Relaxed structures from a DFT study of interstitial Al at the 90° Shockley partial in Si (Fd-3m)

They can include metastable forms and reference structures, such as a clean host or a free molecule. Learned potentials proposed many of the starting structures, and made any amorphous part.

The defect in the dipole's cell (AlSi576, charge +1), relaxed in r2SCAN:
577
Lattice="18.8602 -18.9094 0.0129 21.0645 18.9094 -0.0214 0 0 15.3992" pbc="T T T"
Si 19.652 -16.149 0.024
Si 21.838 -15.346 0.022
Si 15.078 -12.991 0.016
Si 21.742 -12.99 0.015
Si 17.299 -12.199 0.018
Si 23.926 -12.161 0.013
Si 10.548 -9.86 0.016
Si 17.263 -9.835 0.013
Si 23.899 -9.82 0.009
Si 19.489 -9.051 0.012
Si 19.517 -6.691 0.012
Si 26.124 -6.701 0.001
Si 8.259 -5.883 0.01
Si 15.069 -5.896 0.005
Si 21.744 -5.903 0.009
Si 28.337 -5.937 0.023
Si 28.377 -3.592 0.033
Si 15.165 -3.529 0.004
Si 21.845 -3.544 0.009
Si 3.685 -2.759 0.023
Si 17.438 -2.756 0.005
Si 24.079 -2.756 0.002
Si 17.733 -0.406 0.013
Si 1.102 0.399 0.044
Si 19.97 0.4 -0.004
Si 20.255 2.749 0.005
Si 34.028 2.717 0.018
Si 7.342 2.79 0.002
Si 13.744 2.895 0.016
Si 29.324 3.424 0.04
Si 22.505 3.544 0.004
Si 15.952 3.607 0.006
Si 36.239 3.555 0.008
Si 29.364 5.825 0.015
Si 16.015 5.942 0.009
Si 22.616 5.902 0.003
Si 31.608 6.649 0.001
Si 18.225 6.713 0.003
Si 24.86 6.677 0.005
Si 24.892 9.044 0.002
Si 11.643 9.061 -0.009
Si 18.247 9.059 0.006
Si 13.848 9.826 0.024
Si 20.457 9.845 0.001
Si 27.128 9.825 0.012
Si 20.426 12.199 0.002
Si 27.104 12.202 0.001
Si 16.019 12.94 -0.01
Si 22.634 12.992 -0.002
Si 22.543 15.35 -0.002
Si 18.108 16.13 -0.007
Si 3.362 -0.399 0.088
Si 7.631 0.427 0.073
Si 13.825 12.16 0.057
Si 30.593 -2.869 0.159
Si 13.347 0.613 0.262
Si 31.14 -0.639 0.7
Si 11.135 0.617 1.255
Si 33.35 -0.608 1.672
Si 11.719 -3.424 1.806
Si 10.579 2.868 1.76
Si 16.332 -16.145 1.946
Si 18.532 -15.343 1.946
Si 18.427 -12.987 1.94
Si 25.026 -12.96 1.923
Si 13.9 -12.252 1.938
Si 20.634 -12.197 1.938
Si 13.894 -9.86 1.93
Si 20.598 -9.841 1.933
Si 27.187 -9.821 1.907
Si 16.134 -9.061 1.94
Si 29.405 -9.098 1.926
Si 9.43 -9.039 1.942
Si 22.806 -9.043 1.935
Si 29.399 -6.779 1.933
Si 16.165 -6.685 1.941
Si 22.831 -6.693 1.932
Si 9.435 -6.635 1.93
Si 18.412 -5.907 1.938
Si 25.047 -5.912 1.926
Si 11.686 -5.823 1.869
Si 25.134 -3.561 1.928
Si 18.513 -3.543 1.94
Si 33.749 -2.899 1.934
Si 20.763 -2.752 1.931
Si 14.055 -2.7 1.908
Si 21.036 -0.4 1.914
Si 27.602 -0.434 1.885
Si 23.305 0.391 1.866
Si 37.71 0.403 1.922
Si 23.614 2.739 1.917
Si 4.082 2.76 1.937
Si 16.964 2.757 1.936
Si 32.733 3.391 1.929
Si 19.189 3.549 1.932
Si 25.908 3.491 1.914
Si 6.232 3.608 1.907
Si 12.713 3.73 1.921
Si 32.723 5.806 1.919
Si 19.295 5.905 1.93
Si 25.987 5.867 1.919
Si 12.735 6.037 1.931
Si 14.949 6.741 1.934
Si 21.52 6.697 1.928
Si 8.344 6.766 1.862
Si 28.268 9.027 1.934
Si 14.953 9.069 1.946
Si 21.555 9.056 1.929
Si 17.151 9.85 1.93
Si 23.78 9.844 1.926
Si 17.116 12.193 1.93
Si 23.757 12.209 1.926
Si 19.309 12.987 1.925
Si 25.98 13.006 1.927
Si 19.213 15.337 1.92
Si 21.399 16.142 1.918
Si 21.083 18.5 1.929
Si 31.592 -6.016 2.023
Si 4.836 -3.537 1.951
Si 27.35 -2.79 1.959
Si 7.059 -2.706 1.958
Si 14.527 -0.372 2.009
Si 4.487 0.414 2.007
Si 16.743 0.403 1.96
Si 30.384 2.644 2.022
Si 28.249 6.625 1.955
Si 31.576 -3.693 2.094
Si 6.798 -0.34 2.11
Si 29.796 0.342 2.325
Si 11.234 -0.341 3.462
Si 34.257 0.341 3.69
Si 9.471 3.683 3.696
Si 26.089 -9.072 3.839
Si 12.776 -9.03 3.846
Si 26.09 -6.745 3.85
Si 12.791 -6.63 3.824
Si 24.069 -2.761 3.847
Si 10.659 -2.648 3.754
Si 24.285 -0.407 3.823
Si 36.568 -0.418 3.793
Si 26.503 0.369 3.774
Si 33.99 2.708 3.824
Si 13.685 2.783 3.827
Si 22.517 3.541 3.842
Si 36.215 3.536 3.837
Si 22.627 5.903 3.846
Si 9.451 6.007 3.764
Si 24.874 6.683 3.842
Si 24.91 9.058 3.845
Si 27.148 12.25 3.846
Si 22.62 12.984 3.848
Si 22.519 15.34 3.844
Si 18.109 16.145 3.843
Si 19.653 -16.147 3.87
Si 21.838 -15.342 3.871
Si 15.068 -13.008 3.858
Si 21.737 -12.992 3.863
Si 17.292 -12.212 3.861
Si 23.929 -12.195 3.858
Si 10.547 -9.867 3.861
Si 23.89 -9.852 3.855
Si 17.263 -9.847 3.859
Si 19.488 -9.06 3.858
Si 19.519 -6.701 3.857
Si 28.305 -6.045 3.854
Si 15.053 -5.869 3.864
Si 21.743 -5.906 3.855
Si 8.322 -5.803 3.863
Si 28.326 -3.738 3.862
Si 21.843 -3.551 3.851
Si 34.818 -3.61 3.887
Si 15.124 -3.492 3.869
Si 8.312 -3.388 3.854
Si 3.656 -2.768 3.866
Si 17.417 -2.742 3.866
Si 3.335 -0.408 3.873
Si 17.716 -0.392 3.921
Si 1.101 0.403 3.851
Si 13.43 0.426 3.901
Si 19.985 0.398 3.871
Si 20.266 2.749 3.853
Si 26.98 2.696 3.872
Si 7.299 2.892 3.857
Si 15.901 3.556 3.857
Si 29.356 5.822 3.91
Si 15.992 5.908 3.859
Si 31.607 6.638 3.851
Si 18.206 6.692 3.854
Si 11.643 6.772 3.852
Si 18.235 9.044 3.853
Si 11.638 9.092 3.859
Si 13.856 9.815 3.879
Si 20.444 9.838 3.853
Si 27.15 9.857 3.852
Si 13.841 12.138 3.912
Si 20.412 12.194 3.851
Si 16.018 12.957 3.866
Si 30.458 -2.872 4.024
Si 29.317 3.424 3.967
Si 7.709 0.603 4.125
Si 29.896 -0.623 4.527
Si 9.911 0.608 5.125
Si 27.683 -0.621 5.519
Si 10.448 2.852 5.628
Si 11.709 -3.434 5.739
Si 33.408 -0.429 5.724
Si 37.693 0.396 5.716
Si 8.358 6.747 5.714
Si 21.102 18.508 5.749
Si 16.308 -16.154 5.785
Si 18.515 -15.355 5.792
Si 18.417 -12.997 5.789
Si 25.025 -12.945 5.796
Si 13.944 -12.203 5.782
Si 20.625 -12.208 5.788
Si 20.587 -9.852 5.786
Si 13.916 -9.828 5.77
Si 27.194 -9.83 5.759
Si 22.795 -9.061 5.779
Si 29.399 -9.068 5.794
Si 9.428 -9.044 5.786
Si 16.151 -9.046 5.781
Si 16.179 -6.68 5.778
Si 22.813 -6.716 5.781
Si 29.395 -6.747 5.801
Si 9.433 -6.644 5.785
Si 31.599 -6.002 5.844
Si 18.423 -5.905 5.78
Si 25.023 -5.947 5.774
Si 11.681 -5.831 5.763
Si 4.821 -3.554 5.78
Si 25.081 -3.613 5.776
Si 18.527 -3.547 5.778
Si 27.29 -2.903 5.764
Si 20.775 -2.752 5.777
Si 33.7 -2.79 5.789
Si 7.029 -2.709 5.771
Si 14.016 -2.694 5.818
Si 21.052 -0.402 5.787
Si 4.324 0.407 5.82
Si 16.584 0.409 5.845
Si 23.288 0.404 5.765
Si 4.084 2.772 5.782
Si 16.952 2.751 5.784
Si 23.591 2.752 5.776
Si 19.186 3.541 5.775
Si 25.864 3.527 5.772
Si 32.857 3.518 5.775
Si 6.24 3.63 5.8
Si 12.66 3.585 5.755
Si 12.704 5.93 5.763
Si 19.294 5.9 5.776
Si 25.97 5.893 5.777
Si 32.786 5.889 5.77
Si 14.916 6.697 5.785
Si 21.522 6.688 5.772
Si 28.226 6.664 5.804
Si 14.936 9.037 5.801
Si 21.555 9.047 5.773
Si 28.258 9.05 5.785
Si 17.142 9.823 5.781
Si 23.781 9.832 5.771
Si 17.117 12.167 5.781
Si 23.752 12.197 5.768
Si 19.305 12.988 5.775
Si 25.973 12.991 5.769
Si 19.215 15.345 5.771
Si 21.404 16.146 5.771
Si 31.576 -3.679 5.894
Si 6.531 -0.375 5.882
Si 14.262 -0.333 5.947
Si 30.634 2.685 5.873
Si 31.22 0.379 6.158
Si 9.815 -0.373 7.309
Si 26.745 0.331 7.52
Si 10.408 -2.681 7.596
Si 24.429 -0.413 7.634
Si 34.508 0.389 7.613
Si 9.467 3.676 7.587
Si 9.443 5.998 7.641
Si 19.65 -16.15 7.716
Si 21.836 -15.347 7.718
Si 15.079 -12.99 7.712
Si 21.741 -12.991 7.713
Si 17.299 -12.198 7.715
Si 23.925 -12.162 7.712
Si 10.548 -9.857 7.713
Si 17.264 -9.834 7.712
Si 23.898 -9.821 7.708
Si 12.786 -9.051 7.697
Si 19.489 -9.051 7.711
Si 26.106 -9.042 7.685
Si 12.814 -6.665 7.674
Si 19.516 -6.691 7.71
Si 26.122 -6.703 7.699
Si 8.259 -5.883 7.709
Si 15.07 -5.895 7.705
Si 21.743 -5.904 7.707
Si 28.336 -5.94 7.721
Si 28.374 -3.596 7.725
Si 34.799 -3.613 7.699
Si 8.185 -3.51 7.698
Si 15.166 -3.529 7.704
Si 21.843 -3.545 7.706
Si 3.684 -2.759 7.719
Si 17.439 -2.755 7.704
Si 24.076 -2.757 7.696
Si 17.733 -0.406 7.712
Si 36.717 -0.412 7.676
Si 1.096 0.398 7.726
Si 19.971 0.399 7.693
Si 20.255 2.748 7.704
Si 27.007 2.688 7.658
Si 34.031 2.723 7.694
Si 7.342 2.79 7.701
Si 13.744 2.895 7.716
Si 29.312 3.435 7.714
Si 22.505 3.544 7.702
Si 15.953 3.606 7.707
Si 36.242 3.557 7.702
Si 29.361 5.833 7.716
Si 16.015 5.942 7.709
Si 22.615 5.902 7.702
Si 11.647 6.74 7.683
Si 18.225 6.712 7.703
Si 24.86 6.677 7.704
Si 31.606 6.654 7.689
Si 24.892 9.044 7.702
Si 11.643 9.062 7.691
Si 18.248 9.058 7.705
Si 13.848 9.827 7.726
Si 20.457 9.846 7.698
Si 27.128 9.826 7.712
Si 20.425 12.201 7.695
Si 27.104 12.203 7.701
Si 16.014 12.955 7.698
Si 22.633 12.993 7.695
Si 22.542 15.351 7.692
Si 18.103 16.135 7.695
Si 3.358 -0.399 7.779
Si 7.632 0.428 7.771
Si 13.825 12.16 7.759
Si 30.588 -2.863 7.854
Si 13.347 0.613 7.963
Si 31.095 -0.609 8.336
Si 11.135 0.617 8.955
Si 33.314 -0.56 9.39
Si 11.719 -3.423 9.505
Si 10.579 2.868 9.46
Si 16.342 -16.148 9.636
Si 18.539 -15.343 9.643
Si 18.427 -12.987 9.637
Si 25.026 -12.959 9.622
Si 13.911 -12.245 9.637
Si 20.634 -12.198 9.637
Si 13.898 -9.854 9.63
Si 20.596 -9.843 9.633
Si 27.187 -9.82 9.607
Si 16.137 -9.058 9.639
Si 29.405 -9.096 9.626
Si 9.43 -9.039 9.641
Si 22.804 -9.047 9.634
Si 29.398 -6.776 9.633
Si 16.167 -6.683 9.641
Si 22.825 -6.699 9.631
Si 9.435 -6.635 9.629
Si 18.413 -5.906 9.637
Si 25.039 -5.922 9.624
Si 11.687 -5.823 9.569
Si 25.115 -3.574 9.625
Si 4.836 -3.536 9.649
Si 18.514 -3.543 9.64
Si 33.734 -2.866 9.648
Si 20.764 -2.752 9.629
Si 14.056 -2.7 9.608
Si 27.523 -0.47 9.569
Si 21.036 -0.401 9.612
Si 23.305 0.39 9.561
Si 37.738 0.405 9.607
Si 23.612 2.738 9.615
Si 4.08 2.76 9.634
Si 16.965 2.757 9.636
Si 32.749 3.426 9.596
Si 19.191 3.548 9.632
Si 25.905 3.49 9.607
Si 6.231 3.608 9.605
Si 12.712 3.73 9.621
Si 32.73 5.838 9.611
Si 19.296 5.903 9.628
Si 25.986 5.867 9.618
Si 12.735 6.037 9.63
Si 14.95 6.74 9.635
Si 21.52 6.697 9.627
Si 8.344 6.767 9.562
Si 28.267 9.028 9.636
Si 14.954 9.068 9.646
Si 21.556 9.056 9.626
Si 17.152 9.849 9.629
Si 23.78 9.845 9.625
Si 17.119 12.192 9.627
Si 23.757 12.209 9.623
Si 19.314 12.981 9.621
Si 25.98 13.007 9.626
Si 19.223 15.329 9.61
Si 21.405 16.14 9.616
Si 21.103 18.5 9.622
Si 31.591 -6.011 9.722
Si 27.331 -2.82 9.651
Si 7.059 -2.706 9.656
Si 14.527 -0.372 9.709
Si 4.485 0.414 9.701
Si 16.744 0.402 9.66
Si 30.378 2.654 9.71
Si 28.248 6.626 9.656
Si 31.57 -3.685 9.788
Si 6.796 -0.339 9.807
Si 29.71 0.32 9.966
Si 11.233 -0.342 11.162
Si 34.392 0.335 11.392
Al 31.862 1.078 11.392
Si 9.47 3.683 11.395
Si 26.088 -9.073 11.539
Si 12.777 -9.029 11.546
Si 26.086 -6.746 11.55
Si 12.792 -6.629 11.524
Si 24.064 -2.764 11.548
Si 10.659 -2.648 11.454
Si 24.271 -0.409 11.525
Si 36.686 -0.449 11.51
Si 1.112 0.404 11.549
Si 26.485 0.367 11.477
Si 33.995 2.731 11.521
Si 13.685 2.783 11.527
Si 22.519 3.54 11.542
Si 36.253 3.533 11.537
Si 22.627 5.904 11.546
Si 9.451 6.008 11.464
Si 24.874 6.682 11.541
Si 24.91 9.059 11.544
Si 20.417 12.191 11.549
Si 27.147 12.251 11.546
Si 22.623 12.983 11.547
Si 22.524 15.339 11.542
Si 18.137 16.114 11.545
Si 19.655 -16.147 11.57
Si 21.839 -15.342 11.571
Si 15.07 -13.008 11.559
Si 21.737 -12.992 11.562
Si 17.295 -12.214 11.561
Si 23.929 -12.195 11.557
Si 10.547 -9.864 11.562
Si 23.889 -9.853 11.555
Si 17.264 -9.848 11.559
Si 19.489 -9.061 11.558
Si 19.517 -6.701 11.557
Si 28.302 -6.047 11.555
Si 15.054 -5.869 11.564
Si 21.741 -5.908 11.556
Si 8.322 -5.803 11.563
Si 28.314 -3.741 11.564
Si 21.839 -3.552 11.552
Si 34.828 -3.605 11.578
Si 15.125 -3.492 11.569
Si 8.311 -3.388 11.554
Si 3.659 -2.768 11.565
Si 17.418 -2.742 11.566
Si 3.342 -0.407 11.571
Si 17.718 -0.393 11.621
Si 13.429 0.426 11.601
Si 19.988 0.397 11.571
Si 20.268 2.749 11.553
Si 26.972 2.694 11.568
Si 7.297 2.893 11.557
Si 15.901 3.555 11.556
Si 29.361 5.821 11.609
Si 15.992 5.907 11.559
Si 31.612 6.642 11.552
Si 18.207 6.69 11.552
Si 11.643 6.773 11.552
Si 18.237 9.04 11.55
Si 11.639 9.093 11.558
Si 13.857 9.818 11.578
Si 20.446 9.836 11.551
Si 27.149 9.858 11.553
Si 13.843 12.142 11.61
Si 16.022 12.958 11.561
Si 30.449 -2.879 11.717
Si 29.308 3.417 11.664
Si 7.706 0.603 11.824
Si 29.839 -0.644 12.236
Si 9.909 0.608 12.824
Si 27.637 -0.622 13.24
Si 10.447 2.851 13.328
Si 11.709 -3.434 13.439
Si 33.441 -0.437 13.413
Si 37.744 0.401 13.438
Si 8.358 6.747 13.414
Si 16.32 -16.155 13.497
Si 18.524 -15.354 13.496
Si 18.419 -12.996 13.491
Si 25.025 -12.945 13.496
Si 13.948 -12.202 13.484
Si 20.627 -12.207 13.489
Si 20.587 -9.852 13.486
Si 13.917 -9.827 13.469
Si 27.194 -9.829 13.46
Si 22.795 -9.062 13.48
Si 29.4 -9.067 13.494
Si 9.428 -9.045 13.488
Si 16.153 -9.046 13.481
Si 16.179 -6.679 13.478
Si 22.811 -6.717 13.482
Si 29.395 -6.744 13.502
Si 9.433 -6.644 13.485
Si 25.021 -5.95 13.476
Si 31.599 -5.999 13.541
Si 18.423 -5.905 13.481
Si 11.68 -5.831 13.463
Si 4.821 -3.553 13.481
Si 25.073 -3.616 13.479
Si 18.527 -3.547 13.479
Si 27.283 -2.91 13.472
Si 20.776 -2.752 13.479
Si 33.709 -2.804 13.48
Si 7.029 -2.709 13.471
Si 14.016 -2.695 13.518
Si 21.052 -0.402 13.491
Si 4.322 0.407 13.524
Si 16.585 0.408 13.545
Si 23.288 0.403 13.474
Si 4.083 2.772 13.484
Si 16.952 2.751 13.484
Si 23.593 2.751 13.477
Si 19.186 3.541 13.475
Si 25.867 3.526 13.476
Si 32.873 3.531 13.492
Si 6.239 3.63 13.501
Si 12.659 3.584 13.454
Si 12.704 5.929 13.462
Si 19.294 5.9 13.476
Si 25.971 5.892 13.476
Si 32.788 5.901 13.477
Si 14.915 6.697 13.484
Si 21.522 6.688 13.472
Si 28.228 6.659 13.505
Si 14.937 9.037 13.499
Si 21.555 9.048 13.473
Si 28.259 9.047 13.484
Si 17.144 9.818 13.476
Si 23.781 9.832 13.471
Si 17.122 12.16 13.473
Si 23.752 12.197 13.469
Si 19.312 12.977 13.477
Si 25.973 12.992 13.47
Si 19.23 15.33 13.479
Si 21.414 16.143 13.472
Si 21.136 18.508 13.459
Si 31.575 -3.674 13.592
Si 6.53 -0.374 13.584
Si 14.263 -0.333 13.646
Si 30.653 2.673 13.565
Si 31.21 0.345 13.893
Si 9.815 -0.373 15.009
Si 10.408 -2.681 15.296
Si 24.432 -0.413 15.342
Si 26.749 0.335 15.253
Si 34.522 0.385 15.312
Si 9.466 3.675 15.287
Si 9.443 5.998 15.341
Si 12.785 -9.051 15.397
Si 26.106 -9.04 15.385
Si 12.813 -6.666 15.374
Si 34.81 -3.633 15.39
Si 8.185 -3.51 15.399
Si 36.73 -0.415 15.368
Si 27.014 2.692 15.363
Si 11.647 6.739 15.382
